Relaxed structures: Pm-3n V3Ge(110) on Pm-3m CoAl(110)

1 cell of V3Ge(110) on 3 of CoAl(110), with [001] along [1-11]; the film is strained by +3.1% and +3.1% in the plane and −2.7% along its normal. The learned potential PET-MAD placed the film on the substrate, for up to three pairs of terminations. DFT then relaxed up to 6 Å on each side of the interface, with the rest of the substrate held and the rest of the film rigid, and the same atoms of each slab alone.

The interface (18 Al, 18 Co, 8 Ge and 24 V atoms), relaxed in r2SCAN+rVV10:
68
Lattice="2.8165 3.9832 0 -5.633 3.9832 0 0 0 38.4" pbc="T T F"
Al -4.224 3.988 7.407
Al -1.408 3.988 7.407
Al 1.409 3.988 7.407
Co -2.816 1.994 7.565
Co 0.001 1.994 7.565
Co -2.816 5.978 7.565
Al -1.408 1.991 9.456
Al 1.408 1.991 9.456
Co -5.633 3.982 9.502
Co -2.816 3.982 9.502
Co 0.001 3.982 9.502
Al -1.408 5.974 9.456
Al -4.225 3.983 11.45
Al -1.409 3.983 11.45
Al 1.408 3.983 11.45
Co -2.816 1.992 11.459
Co 0 1.992 11.459
Co -2.816 5.975 11.459
Al 1.408 1.992 13.449
Co -2.816 3.988 13.441
Co -0.002 3.978 13.441
Co -0.001 0 13.45
Al -1.418 1.992 13.45
Al -1.4 5.974 13.45
Co -0.01 1.996 15.446
Al -4.209 3.972 15.416
Al -1.41 3.983 15.427
Al 1.39 3.995 15.416
Co -2.809 5.97 15.446
Co -2.818 1.992 15.461
Al 1.407 1.993 17.416
Co -2.812 3.918 17.428
Co 2.814 3.984 17.364
Co -0.008 4.05 17.427
Al -1.323 2.048 17.599
Al -1.496 5.92 17.596
V 1.376 3.903 19.21
V -4.204 4.067 19.207
V -1.412 3.984 19.765
V -0.004 5.977 19.841
V 0.072 1.542 20.525
V -2.897 6.432 20.521
Ge -3.454 4.003 21.561
Ge 0.625 3.97 21.562
V -1.41 2.435 22.184
V -1.419 5.538 22.185
V -0.006 0.005 23.072
V 1.402 1.996 23.117
V -2.798 3.485 23.94
V -0.03 4.49 23.941
Ge -0.71 1.997 24.686
Ge -2.119 5.979 24.685
V 1.414 3.485 25.467
V -4.242 4.49 25.465
V -2.823 1.998 26.295
V -1.416 3.989 26.295
V 0.013 1.484 27.174
V -2.848 6.493 27.172
Ge -3.536 3.993 27.916
Ge 0.7 3.985 27.918
V -1.502 2.552 28.689
V -1.335 5.426 28.693
V -0.008 0.009 29.532
V 1.4 2 29.528
V -2.877 3.534 30.397
V 0.043 4.457 30.4
Ge -0.756 2.035 31.03
Ge -2.074 5.953 31.033

The strained slab of Pm-3n V3Ge(110) alone (8 Ge and 24 V atoms), relaxed in r2SCAN+rVV10:
32
Lattice="2.8165 3.9832 0 -5.633 3.9832 0 0 0 25.6" pbc="T T F"
V 1.261 3.586 6.847
V -4.108 4.396 6.846
V -2.83 2.001 7.728
V -1.422 3.993 7.728
V 0.075 1.44 8.176
V -2.918 6.545 8.176
Ge -3.577 4.023 9.249
Ge 0.734 3.962 9.249
V -1.438 2.51 9.895
V -1.405 5.475 9.895
V -0.013 0.01 10.838
V 1.395 2.001 10.838
V -2.825 3.492 11.641
V -0.017 4.493 11.642
Ge -0.716 2.002 12.4
Ge -2.126 5.984 12.399
V 1.407 3.491 13.181
V -4.249 4.495 13.18
V -2.83 2.003 14.01
V -1.423 3.994 14.01
V 0.006 1.489 14.888
V -2.855 6.498 14.886
Ge -3.543 3.998 15.63
Ge 0.693 3.99 15.632
V -1.509 2.558 16.404
V -1.342 5.432 16.407
V -0.015 0.015 17.246
V 1.393 2.005 17.243
V -2.884 3.539 18.111
V 0.036 4.462 18.114
Ge -0.763 2.041 18.745
Ge -2.081 5.958 18.747

The interface (18 Al, 18 Co, 8 Ge and 24 V atoms), relaxed in r2SCAN+rVV10:
68
Lattice="2.8165 3.9832 0 -5.633 3.9832 0 0 0 38.4" pbc="T T F"
Al -4.224 3.988 7.108
Al -1.408 3.988 7.108
Al 1.409 3.988 7.108
Co -2.816 1.994 7.267
Co 0.001 1.994 7.267
Co -2.816 5.978 7.267
Al -1.408 1.991 9.158
Al 1.408 1.991 9.158
Co -5.633 3.982 9.204
Co -2.816 3.982 9.204
Co 0.001 3.982 9.204
Al -1.408 5.974 9.158
Co -2.816 1.992 11.161
Co 0 1.992 11.161
Al -4.225 3.983 11.151
Al -1.409 3.983 11.151
Al 1.408 3.983 11.151
Co -2.816 5.975 11.161
Co 0.004 0.015 13.137
Co -0.015 3.975 13.137
Al -1.418 5.979 13.145
Al -1.408 1.988 13.152
Al 1.409 2.001 13.152
Co -2.814 3.986 13.16
Co 0.003 1.994 15.142
Al 1.37 3.984 15.12
Co -0.027 5.941 15.097
Co -2.808 6.032 15.14
Al -4.164 3.998 15.155
Al -1.449 3.992 15.201
Co -0.024 0.037 16.971
Al -1.507 2.062 17.068
Co -0.009 3.979 17.183
Al -4.139 5.815 17.222
Al -1.436 6.046 17.189
Co -2.197 3.821 18.717
Ge 1.716 3.899 18.875
V -0.185 2.304 19.312
V -0.24 5.421 19.336
V -4.365 3.919 19.982
V -2.976 5.843 20.07
V -1.557 3.39 20.893
V 1.113 4.472 21.094
Ge 0.508 1.906 21.77
Ge -0.934 5.935 21.791
V -3.028 4.425 22.498
V -2.999 7.379 22.558
V -1.631 1.934 23.426
V -0.225 3.919 23.43
V -4.439 5.411 24.231
V -1.645 6.424 24.23
Ge -2.337 3.928 25.012
Ge 1.886 3.927 25.011
V -0.236 2.438 25.791
V -0.214 5.417 25.793
V -4.454 3.932 26.601
V -3.047 5.924 26.602
V -1.603 3.408 27.495
V 1.195 4.416 27.525
Ge 0.486 1.927 28.211
Ge -0.949 5.933 28.192
V -3.127 4.483 29.049
V -2.962 7.358 29.217
V -1.654 1.962 29.782
V -0.252 3.942 29.778
V -4.41 5.408 30.609
V -1.444 6.288 30.679
Ge -2.339 3.936 31.39

The strained slab of Pm-3n V3Ge(110) alone (8 Ge and 24 V atoms), relaxed in r2SCAN+rVV10:
32
Lattice="2.8165 3.9832 0 -5.633 3.9832 0 0 0 25.92" pbc="T T F"
Ge 1.94 3.888 6.56
V 0.024 2.256 7.292
V -0.156 5.376 7.369
V -4.466 3.953 8.191
V -3.079 5.916 8.19
V -1.569 3.374 8.778
V 1.092 4.481 8.895
Ge 0.435 1.959 9.768
Ge -0.939 5.916 9.755
V -3.055 4.426 10.456
V -3.05 7.411 10.47
V -1.659 1.95 11.37
V -0.256 3.935 11.371
V -4.465 5.421 12.181
V -1.671 6.434 12.18
Ge -2.363 3.938 12.962
Ge 1.86 3.937 12.96
V -0.262 2.448 13.741
V -0.24 5.427 13.742
V -4.48 3.942 14.551
V -3.073 5.934 14.552
V -1.629 3.418 15.445
V 1.169 4.427 15.475
Ge -0.975 5.943 16.142
Ge 0.46 1.938 16.161
V -3.152 4.493 16.999
V -2.988 7.368 17.167
V -1.68 1.972 17.732
V -0.278 3.952 17.727
V -4.436 5.418 18.559
V -1.47 6.298 18.629
Ge -2.365 3.946 19.34

The interface (18 Al, 18 Co, 8 Ge and 24 V atoms), relaxed in r2SCAN+rVV10:
68
Lattice="2.8165 3.9832 0 -5.633 3.9832 0 0 0 38.4" pbc="T T F"
Al -4.224 3.988 7.396
Al -1.408 3.988 7.396
Al 1.409 3.988 7.396
Co -2.816 1.994 7.555
Co 0.001 1.994 7.555
Co -2.816 5.978 7.555
Al -1.408 1.991 9.446
Al 1.408 1.991 9.446
Al -1.408 5.974 9.446
Co -5.633 3.982 9.492
Co -2.816 3.982 9.492
Co 0.001 3.982 9.492
Co -2.816 1.992 11.449
Co 0 1.992 11.449
Al -4.225 3.983 11.439
Al -1.409 3.983 11.439
Al 1.408 3.983 11.439
Co -2.816 5.975 11.449
Al -1.408 1.996 13.437
Co -5.629 3.983 13.431
Co -2.817 3.983 13.439
Co -0.005 3.984 13.431
Al -4.226 5.971 13.437
Al -1.408 5.975 13.441
Co -2.809 2.009 15.432
Co -0.001 1.992 15.442
Al -4.217 3.982 15.437
Al -1.417 3.986 15.438
Al 1.408 3.984 15.368
Co -2.825 5.959 15.431
Co 2.765 3.94 17.306
Co 0.05 4.027 17.307
Al -1.409 5.977 17.434
Al -1.367 1.966 17.501
Al 1.366 2.019 17.495
Co -2.817 3.985 17.496
Ge -0.999 3.92 19.284
Ge -4.641 4.062 19.285
V -2.839 2.29 19.817
V -2.801 5.692 19.815
V 1.405 3.993 20.445
V -0.004 2.001 20.756
V -4.152 3.449 21.57
V -1.487 4.534 21.57
Ge -2.119 1.963 22.311
Ge -3.52 6.022 22.31
V 0.008 0.544 23.059
V -0.013 3.457 23.058
V -1.412 5.984 23.93
V -2.82 3.992 23.959
V -1.4 1.492 24.773
V 1.394 2.506 24.772
Ge -4.931 3.993 25.554
Ge -0.708 3.991 25.552
V -2.837 2.512 26.297
V -2.801 5.475 26.299
V -0.004 2.002 27.12
V 1.405 3.994 27.119
V -4.227 3.495 28.059
V -1.414 4.49 28.058
Ge -2.097 1.984 28.695
Ge -3.547 6.001 28.695
V -0.089 0.57 29.729
V 0.082 3.434 29.734
V -2.818 3.997 30.25
V -1.416 5.98 30.252
V -1.47 1.54 31.091
V 1.471 2.461 31.096

The strained slab of Pm-3n V3Ge(110) alone (8 Ge and 24 V atoms), relaxed in r2SCAN+rVV10:
32
Lattice="2.8165 3.9832 0 -5.633 3.9832 0 0 0 25.6" pbc="T T F"
Ge -4.843 3.938 6.863
Ge -0.786 4.057 6.863
V -2.765 2.469 7.475
V -2.863 5.526 7.475
V -0.002 2.002 8.286
V 1.408 3.992 8.287
V -4.139 3.427 9.198
V -1.503 4.55 9.199
Ge -2.092 1.983 9.957
Ge -3.546 5.998 9.957
V -0.015 0.516 10.716
V 0.013 3.484 10.716
V -2.819 3.991 11.598
V -1.411 5.982 11.598
V -1.4 1.491 12.426
V 1.394 2.504 12.425
Ge -4.931 3.991 13.207
Ge -0.708 3.99 13.206
V -2.837 2.51 13.951
V -2.801 5.473 13.953
V -0.004 2.001 14.774
V 1.405 3.992 14.772
V -4.227 3.494 15.713
V -1.414 4.488 15.712
Ge -2.097 1.982 16.348
Ge -3.546 6 16.349
V -0.089 0.568 17.382
V 0.083 3.432 17.388
V -2.817 3.995 17.903
V -1.416 5.978 17.905
V -1.47 1.538 18.745
V 1.471 2.459 18.749
